Relaxed structures from a DFT study of these cases:
- isopropoxodimethylaluminium adsorbed on a full inhibitor layer of acetic acid (bound by AcOH + OH* → C2H3O2* + H2O; 3.4 per nm²) on amorphous SiO2 with 4.1 OH per nm²
- the reaction O-H* + AlMe2(OiPr) → O-AlMe2* + iPrOH (AlMe2(OiPr) = isopropoxodimethylaluminium) at a full inhibitor layer of acetic acid (bound by AcOH + OH* → C2H3O2* + H2O; 3.4 per nm²) on amorphous SiO2 with 4.1 OH per nm²
- the reaction O-H* + AlMe2(OiPr) → O-AlMe(OiPr)* + CH4 (AlMe2(OiPr) = isopropoxodimethylaluminium) at a full inhibitor layer of acetic acid (bound by AcOH + OH* → C2H3O2* + H2O; 3.4 per nm²) on amorphous SiO2 with 4.1 OH per nm²
- the reaction [C2H3O2]* + AlMe2(OiPr) → Me* + [C2H3O2]AlMe(OiPr) (AlMe2(OiPr) = isopropoxodimethylaluminium) at a full inhibitor layer of acetic acid (bound by AcOH + OH* → C2H3O2* + H2O; 3.4 per nm²) on amorphous SiO2 with 4.1 OH per nm²
- isopropoxodimethylaluminium adsorbed on a full inhibitor layer of acetic acid (bound by AcOH + OH* → C2H3O2* + H2O; 3.4 per nm²), less one molecule per cell, on amorphous SiO2 with 4.1 OH per nm²
- the reaction O-H* + AlMe2(OiPr) → O-AlMe2* + iPrOH (AlMe2(OiPr) = isopropoxodimethylaluminium) at a full inhibitor layer of acetic acid (bound by AcOH + OH* → C2H3O2* + H2O; 3.4 per nm²), less one molecule per cell, on amorphous SiO2 with 4.1 OH per nm²
- the reaction O-H* + AlMe2(OiPr) → O-AlMe(OiPr)* + CH4 (AlMe2(OiPr) = isopropoxodimethylaluminium) at a full inhibitor layer of acetic acid (bound by AcOH + OH* → C2H3O2* + H2O; 3.4 per nm²), less one molecule per cell, on amorphous SiO2 with 4.1 OH per nm²
- the reaction [C2H3O2]* + AlMe2(OiPr) → Me* + [C2H3O2]AlMe(OiPr) (AlMe2(OiPr) = isopropoxodimethylaluminium) at a full inhibitor layer of acetic acid (bound by AcOH + OH* → C2H3O2* + H2O; 3.4 per nm²), less one molecule per cell, on amorphous SiO2 with 4.1 OH per nm²

They can include metastable forms and reference structures, such as a clean host or a free molecule. Learned potentials proposed many of the starting structures, and made any amorphous part.

A slab (C8H20O64Si29), relaxed in r2SCAN+rVV10 with the first 34 atoms held:
121
Lattice="12.0481 0 0 -0.1842 12.0409 0 0 0 27.5" pbc="T T F"
H 6.495 8.504 6
H 1.397 2.37 6.221
H 5.891 4.253 6.189
H 11.44 11.547 6.235
O 0.269 11.591 6.618
O 0.771 2.226 6.933
O 8.161 3.645 7.092
H 10.633 4.226 7.212
Si 6.606 3.958 7.436
Si 6.571 8.685 7.449
Si 0.771 0.764 7.654
O 7.192 10.182 7.743
H 2.94 4.14 7.884
Si 9.444 3.98 8.027
O 5.941 2.668 8.148
O 7.549 7.546 8.092
O 5.076 8.57 8.086
O 2.237 0.405 8.21
O 6.488 5.182 8.481
O 9.145 0.083 8.704
O 11.695 0.874 8.784
O 9.067 5.368 8.81
O 3.884 10.753 8.875
O 9.703 2.679 8.951
Si 7.654 6.183 8.968
Si 7.948 10.878 9
Si 3.326 0.06 9.347
Si 10.2 1.178 9.301
Si 4.285 9.267 9.312
O 8.806 9.659 9.647
O 2.968 8.441 9.835
O 6.863 11.426 10.101
O 5.329 9.28 10.562
O 2.308 11.819 10.685
Si 3.004 4.298 9.328
O 3 5.892 9.476
O 4.47 1.164 9.662
Si 5.354 2.52 9.657
O 4.374 3.748 9.988
O 1.794 3.575 10.131
O 7.31 6.463 10.519
Si 2.844 7.025 10.586
O 6.538 2.642 10.768
O 10.34 1.101 10.905
Si 9.201 9.479 11.215
O 1.413 6.788 11.313
O 10.687 10.012 11.481
O 11.741 3.282 11.564
O 4.135 7.04 11.587
Si 1.312 3.317 11.66
O 9.01 7.969 11.739
Si 7.11 11.486 11.712
O 9.046 3.18 11.752
Si 10.459 2.372 11.919
Si 4.974 8.406 11.921
Si 7.602 2.465 11.97
Si 7.669 7.082 11.961
Si 2.005 0.295 12.13
O 7.908 0.883 12.074
O 8.197 10.379 12.092
O 1.969 1.924 12.21
O 0.32 11.823 12.355
O 6.409 7.963 12.523
O 1.758 4.571 12.61
O 5.881 11.258 12.745
Si 1.224 6.104 12.788
Si 11.415 10.611 12.79
O 3.995 9.256 12.887
O 7.97 5.929 13.038
O 0.233 9.366 13.347
O 2.747 11.623 13.257
O 10.73 1.823 13.403
O 11.759 6.076 13.394
O 7.066 2.862 13.452
O 1.968 7.228 13.714
O 10.368 11.254 13.873
Si 3.359 10.29 13.961
H 5.591 4.808 14.101
H 5.105 6.474 14.349
Si 1.151 8.487 14.354
Si 5.904 11.372 14.386
Si 10.266 0.715 14.475
Si 8.543 5.727 14.535
O 9.186 4.254 14.628
O 6.151 0.872 14.804
O 8.726 1.082 14.82
Si 7.354 1.941 14.77
C 5.196 5.505 14.843
O 9.706 6.833 14.849
Si 11.284 6.519 14.896
O 2.263 9.529 14.892
O 7.168 10.466 14.93
O 4.534 10.757 14.952
H 4.22 5.178 15.191
O 0.089 7.822 15.393
H 9.384 3.927 15.537
O 1.563 4.916 15.503
O 7.415 6.017 15.676
H 9.425 9.564 15.733
O 11.077 0.86 15.871
H 11.847 0.306 16.003
O 11.474 5.326 16.026
C 6.136 5.631 15.998
O 7.166 2.833 16.127
C 0.607 4.681 16.202
C 7.593 10.528 16.23
H 8.227 8.526 16.47
C 8.661 9.527 16.509
O 7.123 11.309 17.017
H 11.857 2.921 17.055
O 9.138 3.263 17.1
C 7.971 2.964 17.211
O 5.853 5.474 17.15
C 0.546 3.687 17.308
H 1.526 3.243 17.46
H 9.087 9.704 17.492
H 0.194 4.172 18.218
H 6.844 1.713 18.473
C 7.25 2.727 18.486
H 6.411 3.423 18.539
H 7.919 2.864 19.329

A slab (AlC13H33O65Si29), relaxed in r2SCAN+rVV10 with the first 34 atoms held:
141
Lattice="12.0481 0 0 -0.1842 12.0409 0 0 0 27.5" pbc="T T F"
H 6.495 8.504 6
H 1.397 2.37 6.221
H 5.891 4.253 6.189
H 11.44 11.547 6.235
O 0.269 11.591 6.618
O 0.771 2.226 6.933
O 8.161 3.645 7.092
H 10.633 4.226 7.212
Si 6.606 3.958 7.436
Si 6.571 8.685 7.449
Si 0.771 0.764 7.654
O 7.192 10.182 7.743
H 2.94 4.14 7.884
Si 9.444 3.98 8.027
O 5.941 2.668 8.148
O 7.549 7.546 8.092
O 5.076 8.57 8.086
O 2.237 0.405 8.21
O 6.488 5.182 8.481
O 9.145 0.083 8.704
O 11.695 0.874 8.784
O 9.067 5.368 8.81
O 3.884 10.753 8.875
O 9.703 2.679 8.951
Si 7.654 6.183 8.968
Si 7.948 10.878 9
Si 3.326 0.06 9.347
Si 10.2 1.178 9.301
Si 4.285 9.267 9.312
O 8.806 9.659 9.647
O 2.968 8.441 9.835
O 6.863 11.426 10.101
O 5.329 9.28 10.562
O 2.308 11.819 10.685
Si 3.013 4.306 9.328
O 3.03 5.901 9.469
O 4.473 1.162 9.663
Si 5.359 2.517 9.662
O 4.374 3.742 9.991
O 1.791 3.62 10.141
O 7.295 6.466 10.514
Si 2.847 7.025 10.584
O 6.533 2.639 10.788
O 10.339 1.099 10.904
Si 9.19 9.474 11.219
O 1.414 6.77 11.302
O 10.671 10.01 11.491
O 11.739 3.282 11.561
O 4.126 7.049 11.6
Si 1.305 3.329 11.661
O 9.003 7.958 11.737
Si 7.105 11.486 11.713
O 9.052 3.174 11.751
Si 10.464 2.36 11.932
Si 4.975 8.41 11.922
Si 7.614 2.458 11.981
Si 7.66 7.077 11.956
Si 1.979 0.305 12.113
O 7.915 0.875 12.077
O 8.167 10.356 12.095
O 1.978 1.934 12.181
O 0.289 11.857 12.316
O 6.407 7.962 12.526
O 1.744 4.569 12.646
O 5.865 11.284 12.745
Si 1.211 6.109 12.783
Si 11.405 10.636 12.787
O 4.014 9.266 12.901
O 7.934 5.904 13.021
O 2.708 11.616 13.242
O 0.286 9.408 13.295
O 10.745 1.823 13.412
O 11.75 6.067 13.398
O 7.111 2.847 13.48
O 1.952 7.231 13.713
Si 3.346 10.302 13.948
O 10.368 11.256 13.873
H 5.493 4.714 14.138
H 5.249 6.447 14.24
Si 1.145 8.514 14.332
Si 5.891 11.39 14.385
Si 10.359 0.722 14.537
Si 8.541 5.709 14.504
O 9.252 4.27 14.592
O 6.191 0.878 14.832
H 3.301 1.582 14.767
Si 7.426 1.919 14.792
H 1.613 2.157 14.776
C 5.194 5.521 14.814
O 9.661 6.865 14.786
O 8.781 1.05 14.853
Si 11.24 6.562 14.871
O 2.274 9.528 14.898
O 7.113 10.429 14.925
O 4.488 10.836 14.95
H 2.932 3.285 15.082
C 2.593 2.263 15.244
H 4.18 5.362 15.171
O 0.046 7.869 15.337
H 9.454 3.936 15.499
O 7.421 5.939 15.672
O 11.257 0.853 15.825
H 9.343 9.512 15.757
O 1.589 5.204 15.933
C 6.135 5.583 15.973
O 11.42 5.475 16.099
O 7.237 2.812 16.154
C 7.505 10.463 16.236
H 8.13 8.459 16.454
C 8.565 9.459 16.518
C 0.592 5.179 16.614
H 2.257 11.997 16.582
C 2.499 1.984 16.719
H 11.552 9.834 16.65
O 1.875 0.658 16.928
H 4.527 1.312 16.997
O 7.01 11.226 17.026
O 9.226 3.316 17.059
O 5.839 5.383 17.118
H 1.78 2.653 17.192
C 8.068 2.992 17.208
Al 0.012 0.301 17.284
H 4.259 3.023 17.333
C 3.825 2.026 17.438
H 8.977 9.617 17.509
C -0.092 10.393 17.495
H 0.926 10.018 17.657
C 0.516 4.86 18.066
H 11.825 4.076 18.235
H 1.491 4.571 18.448
H 11.383 10.081 18.375
H 3.708 1.804 18.499
H 6.96 1.781 18.535
C 7.395 2.782 18.514
H 6.58 3.504 18.594
H 0.162 5.749 18.593
H 10.849 2.116 18.674
C 11.66 1.406 18.857
H 0.467 1.974 19.238
H 8.102 2.914 19.327
H 11.337 0.763 19.683

A slab (AlC10H25O64Si29), relaxed in r2SCAN+rVV10 with the first 34 atoms held:
129
Lattice="12.0481 0 0 -0.1842 12.0409 0 0 0 27.5" pbc="T T F"
H 6.495 8.504 6
H 1.397 2.37 6.221
H 5.891 4.253 6.189
H 11.44 11.547 6.235
O 0.269 11.591 6.618
O 0.771 2.226 6.933
O 8.161 3.645 7.092
H 10.633 4.226 7.212
Si 6.606 3.958 7.436
Si 6.571 8.685 7.449
Si 0.771 0.764 7.654
O 7.192 10.182 7.743
H 2.94 4.14 7.884
Si 9.444 3.98 8.027
O 5.941 2.668 8.148
O 7.549 7.546 8.092
O 5.076 8.57 8.086
O 2.237 0.405 8.21
O 6.488 5.182 8.481
O 9.145 0.083 8.704
O 11.695 0.874 8.784
O 9.067 5.368 8.81
O 3.884 10.753 8.875
O 9.703 2.679 8.951
Si 7.654 6.183 8.968
Si 7.948 10.878 9
Si 3.326 0.06 9.347
Si 10.2 1.178 9.301
Si 4.285 9.267 9.312
O 8.806 9.659 9.647
O 2.968 8.441 9.835
O 6.863 11.426 10.101
O 5.329 9.28 10.562
O 2.308 11.819 10.685
Si 3.006 4.293 9.327
O 3.022 5.889 9.468
O 4.477 1.16 9.665
Si 5.357 2.519 9.655
O 4.372 3.741 9.992
O 1.793 3.57 10.122
O 7.293 6.473 10.511
Si 2.848 7.02 10.576
O 6.562 2.664 10.736
O 10.35 1.109 10.909
Si 9.206 9.476 11.214
O 1.411 6.775 11.282
O 10.689 10.002 11.488
O 11.746 3.286 11.566
O 4.132 7.044 11.589
Si 1.317 3.309 11.654
O 9.009 7.963 11.734
Si 7.12 11.488 11.711
O 9.058 3.164 11.814
Si 7.665 7.085 11.947
Si 4.974 8.406 11.92
O 7.913 0.888 12.018
Si 10.483 2.357 11.956
Si 7.599 2.464 11.956
Si 2.001 0.285 12.135
O 8.183 10.359 12.095
O 1.967 1.915 12.205
O 0.327 11.795 12.365
O 6.412 7.964 12.525
O 1.784 4.568 12.59
Si 1.231 6.094 12.758
Si 11.389 10.614 12.814
O 5.925 11.289 12.802
O 4.023 9.267 12.899
O 7.959 5.911 13.002
O 2.762 11.618 13.254
O 10.828 1.817 13.434
O 6.95 2.837 13.406
O 11.764 6.04 13.353
O 0.181 9.362 13.401
O 1.959 7.233 13.678
O 10.301 11.273 13.831
Si 3.355 10.286 13.968
H 5.644 4.716 14.076
H 5.087 6.379 14.097
Si 1.136 8.471 14.359
Si 5.9 11.395 14.429
Si 10.255 0.731 14.496
O 9.173 4.184 14.528
Si 8.549 5.664 14.478
O 8.681 1.158 14.62
Si 7.324 1.983 14.745
C 5.204 5.484 14.711
O 9.718 6.753 14.828
O 6.166 0.862 14.943
Si 11.305 6.447 14.867
O 2.265 9.504 14.884
O 4.53 10.763 14.967
H 4.222 5.182 15.069
O 7.089 10.425 15.065
H 9.432 3.861 15.423
O 0.106 7.736 15.387
O 1.588 4.888 15.465
O 7.42 5.932 15.629
O 10.884 0.751 15.947
C 6.078 5.821 15.873
H 8.664 8.408 15.851
O 11.478 5.214 15.954
O 7.133 2.901 16.096
C 0.62 4.577 16.118
C 7.89 10.34 16.111
C 8.105 8.965 16.606
O 8.415 11.341 16.6
H 11.98 2.679 16.727
H 7.148 8.456 16.729
H 11.11 9.551 16.691
O 9.14 3.341 17.003
O 5.688 6.034 16.988
C 7.945 3.206 17.137
C 0.547 3.491 17.13
H 1.544 3.123 17.352
Al 10.155 11.868 17.36
H 8.67 8.972 17.532
C 11.176 10.214 17.557
H 0.192 10.451 17.676
H 0.044 3.848 18.028
H 6.556 4.274 18.298
C 7.197 3.396 18.406
H 10.897 9.623 18.436
H 6.549 2.538 18.588
C 9.857 0.87 18.944
H 10.227 1.897 18.911
H 8.772 0.936 19.079
H 7.893 3.537 19.227
H 10.253 0.406 19.852

A slab (C8H20O64Si29), relaxed in r2SCAN+rVV10 with the first 34 atoms held:
121
Lattice="12.0481 0 0 -0.1842 12.0409 0 0 0 27.5" pbc="T T F"
H 6.495 8.504 6
H 1.397 2.37 6.221
H 5.891 4.253 6.189
H 11.44 11.547 6.235
O 0.269 11.591 6.618
O 0.771 2.226 6.933
O 8.161 3.645 7.092
H 10.633 4.226 7.212
Si 6.606 3.958 7.436
Si 6.571 8.685 7.449
Si 0.771 0.764 7.654
O 7.192 10.182 7.743
H 2.94 4.14 7.884
Si 9.444 3.98 8.027
O 5.941 2.668 8.148
O 7.549 7.546 8.092
O 5.076 8.57 8.086
O 2.237 0.405 8.21
O 6.488 5.182 8.481
O 9.145 0.083 8.704
O 11.695 0.874 8.784
O 9.067 5.368 8.81
O 3.884 10.753 8.875
O 9.703 2.679 8.951
Si 7.654 6.183 8.968
Si 7.948 10.878 9
Si 3.326 0.06 9.347
Si 10.2 1.178 9.301
Si 4.285 9.267 9.312
O 8.806 9.659 9.647
O 2.968 8.441 9.835
O 6.863 11.426 10.101
O 5.329 9.28 10.562
O 2.308 11.819 10.685
Si 3.001 4.298 9.326
O 3.006 5.892 9.468
O 4.472 1.163 9.663
Si 5.351 2.522 9.655
O 4.368 3.746 9.988
O 1.789 3.577 10.128
O 7.315 6.459 10.523
Si 2.845 7.023 10.58
O 6.539 2.661 10.758
O 10.339 1.102 10.906
Si 9.201 9.485 11.218
O 1.411 6.778 11.296
O 10.685 10.015 11.494
O 11.742 3.28 11.569
O 4.133 7.04 11.585
Si 1.313 3.313 11.658
O 9.008 7.974 11.743
Si 7.106 11.491 11.711
O 9.047 3.182 11.758
Si 10.46 2.369 11.924
Si 4.971 8.406 11.92
Si 7.599 2.473 11.96
Si 7.67 7.085 11.962
Si 2.005 0.291 12.133
O 7.898 0.892 12.052
O 8.193 10.384 12.095
O 1.97 1.922 12.208
O 0.323 11.815 12.353
O 6.407 7.96 12.522
O 1.763 4.569 12.606
Si 1.228 6.102 12.774
Si 11.417 10.61 12.805
O 5.881 11.269 12.752
O 3.999 9.257 12.889
O 7.974 5.937 13.048
O 2.751 11.617 13.255
O 10.734 1.819 13.409
O 7.044 2.868 13.44
O 11.762 6.065 13.383
O 0.218 9.356 13.364
O 1.966 7.234 13.692
O 10.375 11.258 13.884
Si 3.354 10.286 13.965
H 5.606 4.772 14.095
H 5.201 6.469 14.253
Si 1.15 8.48 14.359
Si 5.89 11.384 14.392
Si 10.245 0.71 14.473
Si 8.559 5.699 14.532
O 9.201 4.219 14.571
O 8.676 1.042 14.73
Si 7.332 1.929 14.744
O 6.106 0.889 14.812
C 5.224 5.52 14.792
Si 11.308 6.487 14.895
O 9.726 6.784 14.883
O 2.267 9.514 14.894
O 7.151 10.484 14.95
O 4.529 10.753 14.957
H 4.22 5.261 15.118
H 9.507 3.88 15.432
O 0.105 7.785 15.401
O 1.634 5 15.476
O 7.44 5.937 15.695
H 9.433 9.552 15.703
O 11.02 0.829 15.886
O 11.52 5.252 15.989
C 6.126 5.651 15.974
O 7.209 2.816 16.127
C 0.687 4.668 16.147
C 7.648 10.578 16.221
H 8.204 8.546 16.44
H 10.592 1.433 16.508
C 8.674 9.531 16.485
H 0.553 2.637 16.653
O 9.274 2.914 16.994
O 7.275 11.423 16.993
O 5.789 5.568 17.12
C 8.067 2.899 17.16
C 0.699 3.588 17.173
H 9.121 9.686 17.462
H 1.676 3.556 17.651
H 11.948 3.71 17.9
H 6.75 3.904 18.445
C 7.381 3.012 18.469
H 6.725 2.151 18.6
H 8.108 3.074 19.272

A slab (C8H20O64Si29), relaxed in r2SCAN+rVV10 with the first 34 atoms held:
121
Lattice="12.0481 0 0 -0.1842 12.0409 0 0 0 27.5" pbc="T T F"
H 6.495 8.504 6
H 1.397 2.37 6.221
H 5.891 4.253 6.189
H 11.44 11.547 6.235
O 0.269 11.591 6.618
O 0.771 2.226 6.933
O 8.161 3.645 7.092
H 10.633 4.226 7.212
Si 6.606 3.958 7.436
Si 6.571 8.685 7.449
Si 0.771 0.764 7.654
O 7.192 10.182 7.743
H 2.94 4.14 7.884
Si 9.444 3.98 8.027
O 5.941 2.668 8.148
O 7.549 7.546 8.092
O 5.076 8.57 8.086
O 2.237 0.405 8.21
O 6.488 5.182 8.481
O 9.145 0.083 8.704
O 11.695 0.874 8.784
O 9.067 5.368 8.81
O 3.884 10.753 8.875
O 9.703 2.679 8.951
Si 7.654 6.183 8.968
Si 7.948 10.878 9
Si 3.326 0.06 9.347
Si 10.2 1.178 9.301
Si 4.285 9.267 9.312
O 8.806 9.659 9.647
O 2.968 8.441 9.835
O 6.863 11.426 10.101
O 5.329 9.28 10.562
O 2.308 11.819 10.685
Si 2.999 4.301 9.327
O 3.004 5.896 9.462
O 4.471 1.164 9.664
Si 5.351 2.524 9.657
O 4.366 3.748 9.985
O 1.788 3.589 10.139
O 7.313 6.467 10.515
Si 2.848 7.022 10.579
O 6.535 2.669 10.763
O 10.334 1.101 10.907
Si 9.208 9.494 11.215
O 1.412 6.773 11.296
O 10.694 10.025 11.485
O 11.739 3.273 11.572
O 4.137 7.035 11.58
Si 1.31 3.314 11.666
O 9.018 7.983 11.735
Si 7.108 11.494 11.711
O 9.044 3.183 11.772
Si 10.454 2.366 11.927
Si 4.983 8.394 11.922
Si 7.589 2.483 11.972
Si 7.686 7.084 11.951
Si 2.012 0.292 12.135
O 7.885 0.9 12.055
O 8.204 10.396 12.093
O 1.975 1.923 12.211
O 0.329 11.819 12.363
O 6.421 7.947 12.521
O 1.742 4.568 12.628
Si 1.219 6.107 12.774
Si 11.416 10.616 12.803
O 5.885 11.26 12.753
O 4.007 9.247 12.888
O 8.054 5.916 12.993
O 2.762 11.613 13.251
O 10.724 1.824 13.416
O 11.755 6.073 13.395
O 0.209 9.358 13.37
O 7.042 2.878 13.454
O 1.955 7.236 13.694
O 10.368 11.261 13.875
Si 3.361 10.277 13.959
Si 1.144 8.484 14.362
Si 5.889 11.384 14.389
Si 10.23 0.708 14.473
Si 8.541 5.733 14.513
O 8.66 1.034 14.73
O 9.1 4.235 14.702
O 6.097 0.888 14.806
Si 7.322 1.935 14.752
Si 11.304 6.494 14.909
O 9.718 6.793 14.903
O 2.267 9.515 14.891
O 7.16 10.495 14.956
O 4.534 10.74 14.958
O 7.181 6.118 15.385
O 0.1 7.794 15.412
H 9.454 3.988 15.572
O 1.662 5.08 15.61
H 9.559 9.815 15.799
O 10.998 0.809 15.891
O 11.508 5.242 15.981
O 7.2 2.767 16.172
C 0.681 4.684 16.188
H 8.391 8.601 16.249
C 7.632 10.586 16.23
H 10.548 1.398 16.515
C 8.731 9.611 16.481
H 0.359 2.648 16.578
H 4.974 5.726 16.744
C 7.084 5.953 16.72
H 5.522 7.373 16.961
O 7.192 11.379 17.024
O 9.257 2.727 17.071
C 0.641 3.541 17.143
C 8.051 2.722 17.217
C 5.736 6.338 17.232
O 8.005 5.535 17.382
H 9.065 9.677 17.511
H 1.631 3.376 17.56
H 11.945 3.696 17.92
H 5.693 6.215 18.31
C 7.355 2.644 18.527
H 6.481 3.292 18.533
H 7.009 1.613 18.645
H 8.038 2.901 19.331

A slab (AlC13H33O65Si29), relaxed in r2SCAN+rVV10 with the first 34 atoms held:
141
Lattice="12.0481 0 0 -0.1842 12.0409 0 0 0 27.5" pbc="T T F"
H 6.495 8.504 6
H 1.397 2.37 6.221
H 5.891 4.253 6.189
H 11.44 11.547 6.235
O 0.269 11.591 6.618
O 0.771 2.226 6.933
O 8.161 3.645 7.092
H 10.633 4.226 7.212
Si 6.606 3.958 7.436
Si 6.571 8.685 7.449
Si 0.771 0.764 7.654
O 7.192 10.182 7.743
H 2.94 4.14 7.884
Si 9.444 3.98 8.027
O 5.941 2.668 8.148
O 7.549 7.546 8.092
O 5.076 8.57 8.086
O 2.237 0.405 8.21
O 6.488 5.182 8.481
O 9.145 0.083 8.704
O 11.695 0.874 8.784
O 9.067 5.368 8.81
O 3.884 10.753 8.875
O 9.703 2.679 8.951
Si 7.654 6.183 8.968
Si 7.948 10.878 9
Si 3.326 0.06 9.347
Si 10.2 1.178 9.301
Si 4.285 9.267 9.312
O 8.806 9.659 9.647
O 2.968 8.441 9.835
O 6.863 11.426 10.101
O 5.329 9.28 10.562
O 2.308 11.819 10.685
Si 3.007 4.304 9.33
O 3.009 5.899 9.474
O 4.47 1.165 9.662
Si 5.357 2.519 9.663
O 4.375 3.749 9.987
O 1.795 3.605 10.147
O 7.301 6.466 10.516
Si 2.845 7.026 10.588
O 6.525 2.637 10.794
O 10.337 1.101 10.903
Si 9.208 9.469 11.21
O 1.414 6.786 11.317
O 10.7 9.991 11.458
O 11.732 3.291 11.553
O 4.134 7.042 11.593
O 9.038 3.176 11.749
Si 1.3 3.327 11.669
O 9.011 7.958 11.736
Si 7.119 11.477 11.712
Si 10.455 2.372 11.917
Si 4.972 8.409 11.919
Si 7.602 2.455 11.99
Si 7.661 7.085 11.957
Si 1.999 0.305 12.124
O 7.909 0.873 12.081
O 8.208 10.371 12.088
O 1.965 1.933 12.201
O 0.314 11.834 12.334
O 6.411 7.978 12.518
O 1.732 4.575 12.644
Si 1.208 6.115 12.793
Si 11.419 10.61 12.764
O 5.895 11.235 12.751
O 3.986 9.26 12.879
O 7.931 5.923 13.034
O 0.27 9.379 13.305
O 2.737 11.632 13.26
O 10.738 1.825 13.394
O 11.752 6.085 13.417
O 7.105 2.831 13.494
O 1.956 7.224 13.733
O 10.359 11.24 13.828
H 5.383 5.403 14.003
Si 3.358 10.297 13.953
Si 1.148 8.505 14.348
Si 5.933 11.331 14.392
Si 10.342 0.701 14.48
H 3.719 1.808 14.521
Si 8.537 5.728 14.518
H 3.015 3.437 14.61
O 9.228 4.277 14.592
H 5.205 7.031 14.634
O 6.229 0.818 14.836
Si 7.426 1.893 14.796
O 9.667 6.874 14.805
O 8.795 1.037 14.859
C 5.136 5.974 14.901
Si 11.246 6.569 14.896
O 2.268 9.536 14.893
O 7.18 10.396 14.931
O 4.539 10.752 14.944
C 3.644 2.713 15.126
H 4.644 3.132 15.243
H 4.129 5.738 15.234
O 0.05 7.88 15.375
H 9.457 3.938 15.486
O 7.424 5.961 15.687
O 11.257 0.785 15.774
H 9.527 9.739 15.76
O 1.566 5.215 15.962
C 6.115 5.692 15.993
O 11.39 5.437 16.088
O 7.242 2.77 16.17
C 7.586 10.467 16.237
O 1.712 1.968 16.314
H 8.435 8.538 16.412
C 3.056 2.394 16.486
C 8.75 9.58 16.508
Al 0.708 0.651 16.57
C 0.544 5.019 16.568
H 3.912 0.42 16.708
O 7.027 11.175 17.036
O 9.248 3.242 17.053
H 3.026 3.328 17.061
O 5.838 5.319 17.097
C 3.874 1.369 17.249
C 8.079 2.965 17.213
H 4.901 1.717 17.365
H 1.876 10.724 17.436
H 9.126 9.763 17.511
H 0.151 10.333 17.458
C 0.882 11.124 17.643
H 11.634 3.63 17.851
C 0.393 4.361 17.898
H 9.894 0.432 17.97
H 3.453 1.189 18.241
H 1.327 3.907 18.207
C 7.4 2.823 18.526
H 6.544 3.498 18.546
H 7.027 1.801 18.617
H 0.088 5.123 18.62
H 0.848 11.36 18.71
C 9.913 0.319 19.053
H 8.091 3.048 19.333
H 10.372 11.526 19.324
H 8.903 0.123 19.406
H 10.291 1.234 19.509

A slab (AlC12H29O65Si29), relaxed in r2SCAN+rVV10 with the first 34 atoms held:
136
Lattice="12.0481 0 0 -0.1842 12.0409 0 0 0 27.5" pbc="T T F"
H 6.495 8.504 6
H 1.397 2.37 6.221
H 5.891 4.253 6.189
H 11.44 11.547 6.235
O 0.269 11.591 6.618
O 0.771 2.226 6.933
O 8.161 3.645 7.092
H 10.633 4.226 7.212
Si 6.606 3.958 7.436
Si 6.571 8.685 7.449
Si 0.771 0.764 7.654
O 7.192 10.182 7.743
H 2.94 4.14 7.884
Si 9.444 3.98 8.027
O 5.941 2.668 8.148
O 7.549 7.546 8.092
O 5.076 8.57 8.086
O 2.237 0.405 8.21
O 6.488 5.182 8.481
O 9.145 0.083 8.704
O 11.695 0.874 8.784
O 9.067 5.368 8.81
O 3.884 10.753 8.875
O 9.703 2.679 8.951
Si 7.654 6.183 8.968
Si 7.948 10.878 9
Si 3.326 0.06 9.347
Si 10.2 1.178 9.301
Si 4.285 9.267 9.312
O 8.806 9.659 9.647
O 2.968 8.441 9.835
O 6.863 11.426 10.101
O 5.329 9.28 10.562
O 2.308 11.819 10.685
Si 2.995 4.308 9.331
O 3.008 5.902 9.481
O 4.476 1.164 9.666
Si 5.352 2.527 9.659
O 4.36 3.746 9.986
O 1.779 3.619 10.153
O 7.302 6.47 10.517
Si 2.846 7.03 10.596
O 6.535 2.693 10.774
O 10.344 1.09 10.904
Si 9.219 9.475 11.206
O 1.421 6.786 11.334
O 10.728 9.965 11.415
O 11.749 3.264 11.606
O 4.132 7.053 11.602
Si 1.317 3.324 11.683
O 9.004 7.97 11.745
Si 7.124 11.486 11.712
O 9.074 3.169 11.763
Si 4.972 8.42 11.928
O 7.887 0.901 12.027
Si 10.476 2.334 11.951
Si 7.616 2.484 11.957
Si 7.658 7.092 11.956
Si 2.014 0.308 12.127
O 8.232 10.396 12.084
O 2.002 1.936 12.195
O 0.327 11.835 12.318
O 6.41 7.978 12.526
O 1.752 4.573 12.657
Si 11.463 10.578 12.717
Si 1.228 6.112 12.81
O 5.924 11.256 12.785
O 4.008 9.277 12.899
O 7.928 5.92 13.028
O 0.346 9.354 13.22
O 2.761 11.639 13.249
O 10.752 1.754 13.423
O 11.771 6.084 13.439
O 7.115 2.868 13.469
O 1.982 7.21 13.756
O 10.378 11.152 13.777
Si 3.365 10.317 13.968
H 5.538 4.833 14.104
Si 1.178 8.516 14.327
H 5.218 6.531 14.398
Si 5.913 11.389 14.422
Si 10.296 0.583 14.454
O 9.314 4.275 14.5
Si 8.577 5.717 14.487
O 8.704 0.916 14.653
Si 7.424 1.869 14.719
O 6.143 0.902 14.835
O 9.673 6.881 14.793
H 1.651 3.104 14.933
C 5.222 5.546 14.868
Si 11.259 6.607 14.902
O 2.278 9.544 14.897
H 1.353 1.359 15.049
O 7.144 10.477 15.028
O 4.531 10.788 14.967
H 9.885 4.058 15.247
H 4.225 5.305 15.229
H 2.996 1.996 15.252
O 0.047 7.935 15.344
C 1.938 2.19 15.451
O 7.486 5.849 15.691
H 9.504 9.684 15.759
O 11.013 0.595 15.855
C 6.186 5.548 16.009
O 7.427 2.742 16.144
O 1.599 5.367 16.08
O 11.411 5.531 16.144
C 7.686 10.647 16.27
H 8.322 8.639 16.52
C 8.751 9.643 16.548
C 0.597 5.375 16.744
O 9.534 2.688 16.845
C 1.679 2.325 16.943
O 7.322 11.522 17.015
C 8.323 2.783 17.101
O 0.327 2.691 17.187
O 5.908 5.345 17.157
H 1.479 0.196 17.291
Al 11.051 1.593 17.28
H 2.309 3.14 17.326
H 9.201 9.84 17.516
H 3.109 0.813 17.552
C 2.05 1.046 17.683
C 0.514 5.378 18.229
H 7.189 3.926 18.43
C 7.776 3.001 18.453
H 0.456 6.424 18.547
H 11.67 4.861 18.569
H 7.081 2.189 18.678
H 1.406 4.926 18.652
H 1.846 1.14 18.752
H 9.547 0.305 18.91
C 10.565 0.708 18.944
H 11.046 11.903 19.144
H 8.57 3.045 19.19
H 10.631 1.364 19.817
